Relaxed structures from a DFT study of Ge at the coincidence interface of Cu(111) with Ru(0001)

They can include metastable forms and reference structures, such as a clean host or a free molecule. Learned potentials proposed many of the starting structures, and made any amorphous part.

A periodic cell (Cu90GeRu48), relaxed in r2SCAN with the first 25 atoms held:
139
Lattice="8.8487 2.1895 0 -6.3205 6.5684 0 0 0 23.3596" pbc="T T T"
Ru 1.865 1.82 19.224
Ru -0.64 2.51 19.224
Ru 6.286 2.876 19.211
Ru 3.736 3.631 19.201
Ru 1.248 4.398 19.211
Ru -1.245 5.075 19.206
Ru 5.706 5.415 19.201
Ru -3.764 5.81 19.211
Ru 3.176 6.228 19.201
Ru -6.305 6.564 19.224
Ru 0.625 6.946 19.206
Ru -1.931 7.631 19.206
Cu 0.414 1.442 21.442
Cu 3.009 1.428 21.478
Cu 5.542 1.465 21.459
Cu 1.751 3.516 21.503
Cu -0.872 3.696 21.478
Cu 6.797 3.752 21.503
Cu 0.398 5.747 21.459
Cu -4.779 5.815 21.503
Cu -2.171 5.871 21.459
Cu 1.633 7.959 21.478
Cu 4.341 3.645 21.597
Cu -3.459 3.742 21.597
Cu 2.886 5.696 21.597
Cu 1.69 0.733 0.175
Cu -2.113 2.92 0.221
Cu 0.4 2.893 0.177
Cu 2.97 2.898 0.222
Cu 5.53 2.892 0.233
Cu 8.024 2.887 0.176
Cu -3.387 5.14 0.232
Cu -0.87 5.098 0.19
Cu 1.651 5.051 0.235
Cu -2.085 7.3 0.19
Cu 0.428 7.251 0.19
Cu 2.938 7.264 0.221
Cu 4.215 5.09 0.279
Cu -0.835 2.157 2.261
Cu 1.688 2.176 2.26
Cu 4.232 2.175 2.273
Cu 6.772 2.154 2.265
Cu 0.409 4.348 2.268
Cu -2.106 4.362 2.272
Cu 2.951 4.355 2.294
Cu 5.495 4.353 2.293
Cu -0.832 6.547 2.257
Cu 1.697 6.538 2.273
Cu -5.877 6.551 2.259
Cu -3.356 6.572 2.266
Cu 4.226 6.556 2.293
Cu 0.445 1.436 4.335
Cu 2.967 1.448 4.33
Cu 5.502 1.436 4.32
Cu -3.349 3.623 4.345
Cu -0.831 3.616 4.33
Cu 1.694 3.627 4.337
Cu 4.232 3.629 4.343
Cu 6.768 3.614 4.336
Cu -4.604 5.826 4.333
Cu -2.087 5.817 4.322
Cu 0.441 5.813 4.321
Cu 2.973 5.819 4.344
Cu 1.722 8.005 4.327
Cu 1.724 0.714 6.411
Cu -2.078 2.87 6.399
Cu 0.441 2.893 6.406
Cu 2.963 2.909 6.395
Cu 5.5 2.891 6.39
Cu 8.049 2.889 6.405
Cu -3.328 5.079 6.396
Cu -0.81 5.076 6.372
Cu 1.715 5.092 6.392
Cu 4.243 5.085 6.41
Cu -2.078 7.279 6.372
Cu 0.464 7.281 6.365
Cu 3.005 7.284 6.396
Cu 4.203 2.174 8.429
Cu 6.761 2.174 8.437
Cu -2.032 4.299 8.434
Cu -3.304 6.522 8.446
Cu -0.79 6.544 8.385
Cu 1.749 6.578 8.424
Cu -0.804 2.139 8.495
Cu 1.709 2.187 8.483
Cu 5.494 4.338 8.476
Cu 0.474 4.367 8.453
Cu 2.981 4.381 8.478
Cu 4.281 6.535 8.47
Cu -5.845 6.55 8.489
Cu 5.393 1.421 10.424
Cu -1.912 5.705 10.445
Cu 0.553 5.917 10.441
Cu 2.938 1.313 10.528
Cu -0.663 3.62 10.542
Cu 1.616 8.12 10.53
Cu 0.441 1.447 10.593
Cu -3.254 3.571 10.573
Cu 4.181 3.591 10.562
Cu 6.703 3.639 10.55
Cu 1.777 3.655 10.557
Ge -4.548 5.74 10.619
Cu 3.014 5.878 10.573
Ru 1.471 0.368 12.801
Ru 3.392 2.199 12.831
Ru 0.818 2.885 12.814
Ru 7.813 3.248 12.817
Ru -1.716 3.631 12.828
Ru 5.293 4.003 12.825
Ru 2.73 4.688 12.83
Ru 0.178 5.412 12.836
Ru -2.331 6.222 12.841
Ru 4.607 6.545 12.826
Ru 2.093 7.231 12.837
Ru -0.385 8.004 12.838
Ru 1.893 1.812 14.944
Ru -0.643 2.531 14.941
Ru 6.315 2.902 14.936
Ru 1.259 4.356 14.94
Ru -1.284 5.085 14.922
Ru -3.803 5.817 14.941
Ru 0.631 6.906 14.922
Ru -1.903 7.652 14.922
Ru 2.525 8.732 14.943
Ru 3.789 3.638 14.959
Ru 5.674 5.449 14.96
Ru 3.157 6.175 14.967
Ru 3.364 2.167 17.1
Ru 0.833 2.904 17.097
Ru 7.786 3.258 17.099
Ru -1.688 3.628 17.1
Ru 5.257 3.984 17.118
Ru 2.726 4.73 17.117
Ru 0.198 5.459 17.075
Ru -2.317 6.186 17.079
Ru 4.639 6.55 17.119
Ru -4.846 6.914 17.099
Ru 2.099 7.281 17.101
Ru -0.43 8.001 17.077

A periodic cell (Cu90GeRu48), relaxed in r2SCAN with the first 25 atoms held:
139
Lattice="8.8487 2.1895 0 -6.3205 6.5684 0 0 0 23.3596" pbc="T T T"
Ru 1.865 1.82 19.224
Ru -0.64 2.51 19.224
Ru 6.286 2.876 19.211
Ru 3.736 3.631 19.201
Ru 1.248 4.398 19.211
Ru -1.245 5.075 19.206
Ru 5.706 5.415 19.201
Ru -3.764 5.81 19.211
Ru 3.176 6.228 19.201
Ru -6.305 6.564 19.224
Ru 0.625 6.946 19.206
Ru -1.931 7.631 19.206
Cu 0.414 1.442 21.442
Cu 3.009 1.428 21.478
Cu 5.542 1.465 21.459
Cu 1.751 3.516 21.503
Cu -0.872 3.696 21.478
Cu 6.797 3.752 21.503
Cu 0.398 5.747 21.459
Cu -4.779 5.815 21.503
Cu -2.171 5.871 21.459
Cu 1.633 7.959 21.478
Cu 4.341 3.645 21.597
Cu -3.459 3.742 21.597
Cu 2.886 5.696 21.597
Cu 1.691 0.735 0.176
Cu -2.111 2.921 0.22
Cu 0.403 2.894 0.176
Cu 2.972 2.899 0.222
Cu 5.533 2.893 0.231
Cu 8.027 2.888 0.175
Cu -3.385 5.141 0.232
Cu -0.868 5.101 0.19
Cu 1.653 5.051 0.234
Cu -2.083 7.301 0.19
Cu 0.431 7.253 0.191
Cu 2.94 7.265 0.221
Cu 4.217 5.092 0.279
Cu -0.832 2.16 2.258
Cu 1.692 2.179 2.26
Cu 4.237 2.178 2.272
Cu 6.776 2.158 2.265
Cu 0.413 4.349 2.268
Cu -2.101 4.364 2.272
Cu 2.955 4.358 2.294
Cu 5.498 4.354 2.292
Cu 1.701 6.539 2.274
Cu -5.872 6.552 2.26
Cu -3.353 6.573 2.266
Cu -0.828 6.551 2.257
Cu 4.23 6.559 2.293
Cu 0.449 1.441 4.33
Cu 5.509 1.441 4.319
Cu 2.973 1.451 4.327
Cu -3.343 3.625 4.341
Cu -0.825 3.617 4.331
Cu 1.7 3.632 4.336
Cu 4.237 3.631 4.344
Cu 6.773 3.619 4.336
Cu -4.599 5.829 4.335
Cu -2.081 5.82 4.32
Cu 0.444 5.816 4.321
Cu 2.979 5.822 4.345
Cu 1.726 8.007 4.325
Cu 1.73 0.721 6.403
Cu -2.07 2.876 6.406
Cu 0.454 2.897 6.407
Cu 2.97 2.911 6.397
Cu 5.509 2.896 6.392
Cu 8.057 2.894 6.4
Cu -3.322 5.082 6.392
Cu -0.805 5.077 6.373
Cu 1.721 5.099 6.392
Cu 4.252 5.087 6.409
Cu -2.07 7.281 6.365
Cu 0.472 7.284 6.366
Cu 3.01 7.29 6.395
Cu 4.217 2.173 8.425
Cu 6.78 2.176 8.435
Cu -2.039 4.319 8.438
Cu -3.308 6.535 8.439
Cu -0.781 6.548 8.379
Cu 1.768 6.588 8.431
Cu -0.78 2.142 8.486
Cu 1.723 2.178 8.494
Cu 5.501 4.338 8.477
Cu 0.478 4.371 8.453
Cu 2.976 4.377 8.471
Cu 4.278 6.541 8.464
Cu -5.824 6.554 8.487
Cu 5.427 1.425 10.414
Cu -1.925 5.743 10.437
Cu 0.556 5.939 10.443
Cu 2.953 1.303 10.528
Cu -0.641 3.643 10.545
Cu -4.567 5.766 10.548
Cu 1.675 8.132 10.524
Cu 0.47 1.438 10.592
Ge -3.264 3.576 10.646
Cu 4.176 3.565 10.562
Cu 6.717 3.637 10.551
Cu 1.782 3.656 10.558
Cu 2.997 5.891 10.574
Ru 1.469 0.364 12.815
Ru 3.385 2.193 12.829
Ru 0.816 2.881 12.812
Ru 7.821 3.238 12.818
Ru -1.706 3.632 12.832
Ru 5.287 3.986 12.836
Ru 2.725 4.685 12.831
Ru 0.178 5.413 12.835
Ru -2.349 6.228 12.84
Ru 4.597 6.559 12.816
Ru 2.103 7.236 12.829
Ru -0.388 8.002 12.838
Ru 1.891 1.807 14.943
Ru -0.644 2.528 14.94
Ru 6.317 2.899 14.937
Ru 1.258 4.355 14.938
Ru -1.283 5.087 14.925
Ru -3.803 5.818 14.948
Ru 0.63 6.905 14.921
Ru -1.901 7.649 14.92
Ru 2.526 8.729 14.944
Ru 3.786 3.637 14.959
Ru 5.672 5.45 14.96
Ru 3.155 6.175 14.964
Ru 3.363 2.167 17.098
Ru 0.832 2.904 17.097
Ru 7.787 3.257 17.1
Ru -1.689 3.627 17.099
Ru 5.257 3.984 17.118
Ru 2.726 4.73 17.119
Ru 0.198 5.459 17.076
Ru -2.316 6.185 17.08
Ru 4.637 6.549 17.117
Ru -4.846 6.914 17.1
Ru 2.098 7.28 17.1
Ru -0.43 8.001 17.078

A periodic cell (Cu90GeRu48), relaxed in r2SCAN with the first 25 atoms held:
139
Lattice="8.8487 2.1895 0 -6.3205 6.5684 0 0 0 23.3596" pbc="T T T"
Ru 1.865 1.82 19.224
Ru -0.64 2.51 19.224
Ru 6.286 2.876 19.211
Ru 3.736 3.631 19.201
Ru 1.248 4.398 19.211
Ru -1.245 5.075 19.206
Ru 5.706 5.415 19.201
Ru -3.764 5.81 19.211
Ru 3.176 6.228 19.201
Ru -6.305 6.564 19.224
Ru 0.625 6.946 19.206
Ru -1.931 7.631 19.206
Cu 0.414 1.442 21.442
Cu 3.009 1.428 21.478
Cu 5.542 1.465 21.459
Cu 1.751 3.516 21.503
Cu -0.872 3.696 21.478
Cu 6.797 3.752 21.503
Cu 0.398 5.747 21.459
Cu -4.779 5.815 21.503
Cu -2.171 5.871 21.459
Cu 1.633 7.959 21.478
Cu 4.341 3.645 21.597
Cu -3.459 3.742 21.597
Cu 2.886 5.696 21.597
Cu 1.69 0.748 0.174
Cu -2.112 2.934 0.221
Cu 0.402 2.907 0.177
Cu 2.97 2.913 0.223
Cu 5.531 2.906 0.233
Cu 8.025 2.9 0.175
Cu -0.87 5.113 0.191
Cu 1.652 5.065 0.236
Cu -3.387 5.153 0.231
Cu -2.085 7.313 0.189
Cu 0.429 7.266 0.19
Cu 2.938 7.278 0.22
Cu 4.215 5.104 0.279
Cu -0.835 2.184 2.259
Cu 1.688 2.203 2.259
Cu 4.234 2.201 2.272
Cu 6.773 2.182 2.266
Cu -2.105 4.389 2.273
Cu 0.41 4.376 2.269
Cu 2.953 4.382 2.295
Cu 5.496 4.379 2.294
Cu -5.876 6.578 2.258
Cu -3.357 6.598 2.265
Cu -0.831 6.576 2.256
Cu 1.698 6.565 2.273
Cu 4.226 6.583 2.292
Cu 0.443 1.477 4.332
Cu 2.966 1.488 4.327
Cu 5.505 1.477 4.321
Cu -3.349 3.663 4.343
Cu -0.83 3.656 4.331
Cu 1.695 3.669 4.334
Cu 4.235 3.666 4.344
Cu 6.77 3.655 4.338
Cu -4.606 5.865 4.335
Cu -2.085 5.859 4.319
Cu 0.441 5.855 4.323
Cu 2.973 5.859 4.345
Cu 1.722 8.044 4.326
Cu 1.721 0.769 6.405
Cu -2.08 2.927 6.4
Cu 0.444 2.949 6.402
Cu 5.508 2.941 6.397
Cu 8.05 2.943 6.411
Cu 2.964 2.963 6.392
Cu -3.327 5.132 6.389
Cu -0.811 5.129 6.373
Cu 1.715 5.145 6.392
Cu 4.244 5.134 6.406
Cu -2.077 7.333 6.367
Cu 0.467 7.333 6.371
Cu 3.004 7.338 6.401
Cu 4.202 2.241 8.422
Cu -2.05 4.377 8.439
Cu -3.317 6.589 8.435
Cu -0.802 6.609 8.385
Cu 1.764 6.632 8.426
Cu -0.802 2.236 8.48
Cu 1.708 2.248 8.479
Cu 6.77 2.23 8.45
Cu 0.473 4.442 8.457
Cu 2.98 4.443 8.477
Cu 5.5 4.396 8.477
Cu -5.823 6.614 8.498
Cu 4.292 6.589 8.467
Cu 5.359 1.521 10.433
Cu -1.957 5.805 10.431
Cu 2.914 1.394 10.504
Cu -0.672 3.726 10.542
Cu 0.534 6.027 10.457
Cu 0.468 1.525 10.589
Cu -3.262 3.659 10.568
Cu 1.753 3.741 10.558
Cu 4.168 3.672 10.563
Cu 6.712 3.746 10.557
Cu -4.506 5.805 10.552
Cu 3.041 5.929 10.579
Ge 1.67 8.224 10.596
Ru 1.478 0.367 12.819
Ru 3.393 2.187 12.825
Ru 0.823 2.883 12.816
Ru 7.814 3.248 12.819
Ru -1.722 3.619 12.825
Ru 5.29 3.998 12.831
Ru 2.738 4.687 12.83
Ru 0.173 5.388 12.834
Ru -2.353 6.204 12.838
Ru 4.61 6.551 12.833
Ru 2.102 7.224 12.801
Ru -0.406 7.985 12.852
Ru 1.891 1.803 14.938
Ru -0.643 2.526 14.939
Ru 6.314 2.893 14.939
Ru 1.262 4.353 14.943
Ru -1.282 5.079 14.921
Ru -3.807 5.81 14.943
Ru 0.631 6.896 14.928
Ru -1.901 7.644 14.916
Ru 2.526 8.722 14.942
Ru 3.787 3.631 14.956
Ru 5.673 5.445 14.958
Ru 3.161 6.169 14.97
Ru 3.362 2.164 17.099
Ru 0.833 2.9 17.097
Ru 7.787 3.255 17.098
Ru -1.689 3.625 17.096
Ru 5.257 3.981 17.117
Ru 2.726 4.727 17.118
Ru 0.197 5.456 17.077
Ru -2.317 6.182 17.078
Ru 4.639 6.547 17.122
Ru -4.847 6.912 17.101
Ru 2.098 7.277 17.099
Ru -0.431 7.997 17.08

A periodic cell (Cu90GeRu48), relaxed in r2SCAN with the first 25 atoms held:
139
Lattice="8.8487 2.1895 0 -6.3205 6.5684 0 0 0 23.3596" pbc="T T T"
Ru 1.865 1.82 19.224
Ru -0.64 2.51 19.224
Ru 6.286 2.876 19.211
Ru 3.736 3.631 19.201
Ru 1.248 4.398 19.211
Ru -1.245 5.075 19.206
Ru 5.706 5.415 19.201
Ru -3.764 5.81 19.211
Ru 3.176 6.228 19.201
Ru -6.305 6.564 19.224
Ru 0.625 6.946 19.206
Ru -1.931 7.631 19.206
Cu 0.414 1.442 21.442
Cu 3.009 1.428 21.478
Cu 5.542 1.465 21.459
Cu 1.751 3.516 21.503
Cu -0.872 3.696 21.478
Cu 6.797 3.752 21.503
Cu 0.398 5.747 21.459
Cu -4.779 5.815 21.503
Cu -2.171 5.871 21.459
Cu 1.633 7.959 21.478
Cu 4.341 3.645 21.597
Cu -3.459 3.742 21.597
Cu 2.886 5.696 21.597
Cu 1.695 0.72 0.177
Cu -2.108 2.907 0.221
Cu 0.406 2.879 0.176
Cu 2.974 2.885 0.222
Cu 5.535 2.879 0.231
Cu 8.03 2.874 0.175
Cu 1.657 5.036 0.233
Cu -3.381 5.127 0.235
Cu -0.865 5.086 0.19
Cu 0.434 7.239 0.19
Cu -2.08 7.286 0.189
Cu 2.944 7.251 0.221
Cu 4.219 5.078 0.28
Cu -0.826 2.132 2.258
Cu 4.242 2.15 2.271
Cu 6.78 2.131 2.264
Cu 1.698 2.151 2.262
Cu -2.096 4.337 2.274
Cu 0.419 4.322 2.266
Cu 2.961 4.329 2.294
Cu 5.504 4.328 2.292
Cu -5.867 6.525 2.26
Cu -3.346 6.548 2.268
Cu -0.821 6.522 2.255
Cu 1.707 6.511 2.271
Cu 4.236 6.532 2.295
Cu 0.459 1.399 4.331
Cu 2.984 1.412 4.333
Cu 5.516 1.398 4.318
Cu -3.335 3.588 4.346
Cu -0.815 3.578 4.33
Cu 1.707 3.591 4.338
Cu 4.245 3.591 4.343
Cu 6.782 3.58 4.335
Cu -4.589 5.79 4.336
Cu -2.071 5.781 4.322
Cu 0.453 5.774 4.321
Cu 2.986 5.782 4.343
Cu 1.732 7.965 4.323
Cu 1.745 0.668 6.407
Cu -2.059 2.828 6.406
Cu 0.463 2.838 6.405
Cu 5.518 2.842 6.383
Cu 8.066 2.839 6.395
Cu 2.98 2.862 6.402
Cu -3.307 5.032 6.397
Cu -0.793 5.021 6.377
Cu 1.734 5.046 6.391
Cu 4.261 5.037 6.407
Cu -2.058 7.227 6.377
Cu 0.478 7.226 6.367
Cu 3.023 7.238 6.389
Cu 4.229 2.119 8.428
Cu 6.787 2.111 8.425
Cu 0.515 4.285 8.442
Cu -0.765 6.476 8.393
Cu 1.785 6.525 8.42
Cu -0.784 2.076 8.486
Cu 1.739 2.107 8.501
Cu -2.031 4.244 8.453
Cu 3.006 4.322 8.482
Cu 5.516 4.276 8.469
Cu -5.815 6.495 8.479
Cu -3.302 6.466 8.453
Cu 4.291 6.478 8.469
Cu 5.454 1.352 10.413
Cu 0.622 5.831 10.433
Cu 2.971 1.249 10.547
Cu -0.632 3.518 10.544
Cu 6.724 3.565 10.542
Ge -1.908 5.591 10.511
Cu 1.679 8.059 10.505
Cu 0.489 1.365 10.588
Cu -3.284 3.489 10.578
Cu 4.217 3.511 10.564
Cu 1.818 3.578 10.561
Cu -4.584 5.706 10.56
Cu 3.055 5.819 10.567
Ru 1.463 0.366 12.821
Ru 3.378 2.207 12.831
Ru 0.815 2.886 12.814
Ru 7.82 3.253 12.81
Ru -1.721 3.639 12.829
Ru 5.289 4.012 12.827
Ru 2.725 4.692 12.829
Ru 0.184 5.429 12.845
Ru -2.357 6.233 12.807
Ru 4.598 6.548 12.834
Ru 2.108 7.239 12.825
Ru -0.383 8.027 12.845
Ru 1.889 1.812 14.942
Ru -0.648 2.537 14.936
Ru 6.315 2.907 14.937
Ru 1.253 4.36 14.931
Ru -1.287 5.094 14.93
Ru -3.806 5.82 14.95
Ru 0.626 6.913 14.92
Ru -1.902 7.66 14.928
Ru 2.523 8.736 14.938
Ru 3.787 3.642 14.957
Ru 5.673 5.457 14.967
Ru 3.159 6.181 14.958
Ru 3.362 2.171 17.098
Ru 0.832 2.907 17.096
Ru 7.786 3.261 17.099
Ru -1.688 3.631 17.101
Ru 5.256 3.987 17.118
Ru 2.725 4.733 17.114
Ru 0.198 5.463 17.076
Ru -2.317 6.189 17.077
Ru 4.637 6.552 17.121
Ru -4.848 6.917 17.099
Ru 2.098 7.283 17.099
Ru -0.429 8.004 17.082

A periodic cell (Cu90GeRu48), relaxed in r2SCAN with the first 25 atoms held:
139
Lattice="8.8487 2.1895 0 -6.3205 6.5684 0 0 0 23.3596" pbc="T T T"
Ru 1.865 1.82 19.224
Ru -0.64 2.51 19.224
Ru 6.286 2.876 19.211
Ru 3.736 3.631 19.201
Ru 1.248 4.398 19.211
Ru -1.245 5.075 19.206
Ru 5.706 5.415 19.201
Ru -3.764 5.81 19.211
Ru 3.176 6.228 19.201
Ru -6.305 6.564 19.224
Ru 0.625 6.946 19.206
Ru -1.931 7.631 19.206
Cu 0.414 1.442 21.442
Cu 3.009 1.428 21.478
Cu 5.542 1.465 21.459
Cu 1.751 3.516 21.503
Cu -0.872 3.696 21.478
Cu 6.797 3.752 21.503
Cu 0.398 5.747 21.459
Cu -4.779 5.815 21.503
Cu -2.171 5.871 21.459
Cu 1.633 7.959 21.478
Cu 4.341 3.645 21.597
Cu -3.459 3.742 21.597
Cu 2.886 5.696 21.597
Cu 1.687 0.737 0.174
Cu -2.116 2.924 0.221
Cu 0.398 2.896 0.175
Cu 2.968 2.903 0.221
Cu 5.528 2.895 0.232
Cu 8.023 2.89 0.175
Cu -3.389 5.143 0.232
Cu -0.873 5.103 0.191
Cu 1.648 5.055 0.234
Cu -2.088 7.303 0.19
Cu 0.426 7.255 0.191
Cu 2.936 7.267 0.221
Cu 4.212 5.094 0.28
Cu -0.841 2.165 2.259
Cu 1.683 2.184 2.258
Cu 4.228 2.182 2.272
Cu 6.767 2.163 2.265
Cu -2.111 4.369 2.274
Cu 0.404 4.354 2.266
Cu 2.945 4.362 2.293
Cu 5.489 4.359 2.293
Cu 1.693 6.546 2.273
Cu -5.882 6.558 2.259
Cu -3.363 6.579 2.265
Cu -0.836 6.555 2.257
Cu 4.222 6.564 2.293
Cu 0.435 1.448 4.329
Cu 5.496 1.447 4.317
Cu 2.958 1.459 4.328
Cu -3.356 3.632 4.343
Cu -0.837 3.626 4.331
Cu 1.685 3.638 4.337
Cu 4.221 3.638 4.342
Cu 6.761 3.626 4.337
Cu -4.614 5.837 4.336
Cu -2.096 5.83 4.319
Cu 0.432 5.822 4.319
Cu 2.966 5.831 4.342
Cu 1.712 8.015 4.328
Cu 1.711 0.731 6.406
Cu -2.087 2.886 6.402
Cu 0.433 2.907 6.408
Cu 2.952 2.924 6.398
Cu 5.49 2.905 6.387
Cu 8.038 2.904 6.406
Cu -3.34 5.09 6.388
Cu -0.826 5.091 6.369
Cu 1.707 5.11 6.389
Cu 4.234 5.099 6.408
Cu -2.087 7.295 6.367
Cu 0.454 7.289 6.367
Cu 2.993 7.298 6.399
Cu 4.189 2.19 8.43
Cu 6.739 2.179 8.428
Cu -2.061 4.321 8.438
Cu 0.46 4.403 8.437
Cu -3.319 6.53 8.43
Cu -0.811 6.561 8.387
Cu 1.749 6.602 8.437
Cu -0.822 2.164 8.489
Cu 1.701 2.198 8.486
Cu 2.969 4.398 8.475
Cu 5.482 4.352 8.475
Cu 4.268 6.55 8.476
Cu -5.848 6.563 8.486
Cu 5.378 1.445 10.427
Cu -1.98 5.73 10.437
Cu 0.515 5.964 10.444
Cu 2.943 1.314 10.518
Cu -0.681 3.678 10.532
Cu 1.624 8.131 10.525
Cu -3.283 3.595 10.571
Cu 4.158 3.615 10.567
Cu 1.756 3.714 10.553
Cu 6.672 3.651 10.551
Cu -4.552 5.75 10.552
Cu 2.998 5.909 10.574
Ge 0.448 1.451 10.673
Ru 3.402 2.195 12.827
Ru 0.823 2.897 12.82
Ru 7.801 3.238 12.822
Ru -1.728 3.634 12.827
Ru 5.29 4.001 12.829
Ru 2.737 4.693 12.828
Ru 0.183 5.411 12.835
Ru -2.346 6.213 12.836
Ru 4.609 6.555 12.829
Ru -4.838 6.922 12.822
Ru 2.11 7.225 12.826
Ru -0.384 7.999 12.836
Ru 1.896 1.807 14.94
Ru -0.644 2.531 14.941
Ru 6.315 2.898 14.94
Ru 1.263 4.356 14.944
Ru -1.279 5.083 14.92
Ru -3.8 5.813 14.947
Ru 0.633 6.905 14.92
Ru -1.9 7.648 14.918
Ru 2.526 8.727 14.942
Ru 3.788 3.635 14.958
Ru 5.676 5.448 14.961
Ru 3.162 6.176 14.963
Ru 3.364 2.166 17.1
Ru 0.834 2.903 17.097
Ru 7.787 3.257 17.099
Ru -1.688 3.627 17.099
Ru 5.257 3.984 17.118
Ru 2.728 4.73 17.117
Ru 0.199 5.459 17.075
Ru -2.313 6.185 17.078
Ru 4.639 6.548 17.119
Ru -4.845 6.913 17.1
Ru 2.099 7.28 17.1
Ru -0.43 7.998 17.078

A periodic cell (Cu90GeRu48), relaxed in r2SCAN with the first 25 atoms held:
139
Lattice="8.8487 2.1895 0 -6.3205 6.5684 0 0 0 23.3596" pbc="T T T"
Ru 1.865 1.82 19.224
Ru -0.64 2.51 19.224
Ru 6.286 2.876 19.211
Ru 3.736 3.631 19.201
Ru 1.248 4.398 19.211
Ru -1.245 5.075 19.206
Ru 5.706 5.415 19.201
Ru -3.764 5.81 19.211
Ru 3.176 6.228 19.201
Ru -6.305 6.564 19.224
Ru 0.625 6.946 19.206
Ru -1.931 7.631 19.206
Cu 0.414 1.442 21.442
Cu 3.009 1.428 21.478
Cu 5.542 1.465 21.459
Cu 1.751 3.516 21.503
Cu -0.872 3.696 21.478
Cu 6.797 3.752 21.503
Cu 0.398 5.747 21.459
Cu -4.779 5.815 21.503
Cu -2.171 5.871 21.459
Cu 1.633 7.959 21.478
Cu 4.341 3.645 21.597
Cu -3.459 3.742 21.597
Cu 2.886 5.696 21.597
Cu 1.683 0.741 0.175
Cu -2.119 2.926 0.22
Cu 0.394 2.9 0.174
Cu 2.964 2.905 0.219
Cu 5.524 2.897 0.231
Cu 8.018 2.893 0.176
Cu -3.394 5.147 0.231
Cu -0.877 5.105 0.189
Cu 1.644 5.058 0.232
Cu -2.091 7.306 0.189
Cu 0.422 7.259 0.19
Cu 2.932 7.27 0.22
Cu 4.209 5.097 0.277
Cu -0.848 2.172 2.259
Cu 1.674 2.191 2.256
Cu 4.218 2.189 2.269
Cu 6.758 2.169 2.266
Cu -2.12 4.376 2.271
Cu 0.397 4.364 2.265
Cu 2.938 4.369 2.287
Cu 5.481 4.364 2.29
Cu -5.89 6.564 2.258
Cu -3.37 6.586 2.262
Cu -0.845 6.562 2.254
Cu 1.685 6.552 2.271
Cu 4.213 6.569 2.29
Cu 0.424 1.457 4.332
Cu 2.945 1.468 4.322
Cu 5.482 1.457 4.316
Cu -3.366 3.643 4.34
Cu -0.848 3.64 4.326
Cu 4.213 3.648 4.338
Cu 6.751 3.637 4.335
Cu 1.675 3.651 4.331
Cu -4.623 5.845 4.329
Cu -2.106 5.84 4.316
Cu 0.422 5.837 4.318
Cu 2.955 5.839 4.339
Cu 1.699 8.026 4.327
Cu 1.695 0.742 6.403
Cu -2.101 2.902 6.399
Cu 0.406 2.916 6.398
Cu 2.934 2.924 6.38
Cu 5.488 2.91 6.384
Cu 8.021 2.918 6.412
Cu -3.354 5.107 6.386
Cu -0.84 5.108 6.368
Cu 1.679 5.129 6.379
Cu 4.229 5.116 6.395
Cu -2.108 7.306 6.365
Cu 0.436 7.308 6.371
Cu 2.977 7.325 6.39
Cu 4.178 2.189 8.428
Cu -2.082 4.344 8.433
Cu -3.358 6.557 8.439
Cu -0.834 6.583 8.386
Cu 1.718 6.637 8.442
Cu -0.842 2.179 8.502
Cu 1.66 2.194 8.493
Cu 6.736 2.202 8.453
Cu 0.417 4.408 8.452
Ge 2.947 4.415 8.493
Cu 5.486 4.366 8.481
Cu -5.87 6.588 8.498
Cu 4.257 6.582 8.479
Cu 5.354 1.476 10.435
Cu -2.016 5.756 10.425
Cu 2.893 1.333 10.534
Cu -0.704 3.675 10.539
Cu 0.469 6.002 10.459
Cu 1.633 8.16 10.541
Cu 0.428 1.474 10.599
Cu -3.287 3.622 10.583
Cu 4.149 3.636 10.593
Cu 1.725 3.707 10.578
Cu 6.685 3.678 10.564
Cu -4.6 5.779 10.554
Cu 2.969 5.93 10.603
Ru 1.471 0.363 12.816
Ru 3.396 2.188 12.829
Ru 0.822 2.879 12.819
Ru 7.819 3.243 12.813
Ru -1.717 3.624 12.833
Ru 5.294 4 12.833
Ru 2.74 4.688 12.839
Ru 0.187 5.401 12.837
Ru -2.342 6.21 12.835
Ru 4.607 6.556 12.831
Ru 2.112 7.236 12.828
Ru -0.378 7.997 12.837
Ru 1.895 1.805 14.941
Ru -0.641 2.527 14.943
Ru 6.319 2.895 14.939
Ru 1.262 4.351 14.944
Ru -1.277 5.082 14.921
Ru -3.799 5.815 14.939
Ru 0.634 6.902 14.922
Ru -1.896 7.646 14.92
Ru 2.529 8.729 14.942
Ru 3.792 3.631 14.961
Ru 5.677 5.447 14.96
Ru 3.162 6.175 14.963
Ru 3.365 2.165 17.099
Ru 0.835 2.901 17.099
Ru 7.788 3.256 17.099
Ru -1.688 3.627 17.099
Ru 5.259 3.983 17.117
Ru 2.729 4.729 17.117
Ru 0.2 5.458 17.076
Ru -2.315 6.184 17.078
Ru 4.64 6.548 17.118
Ru -4.844 6.912 17.099
Ru 2.1 7.279 17.099
Ru -0.428 7.998 17.079
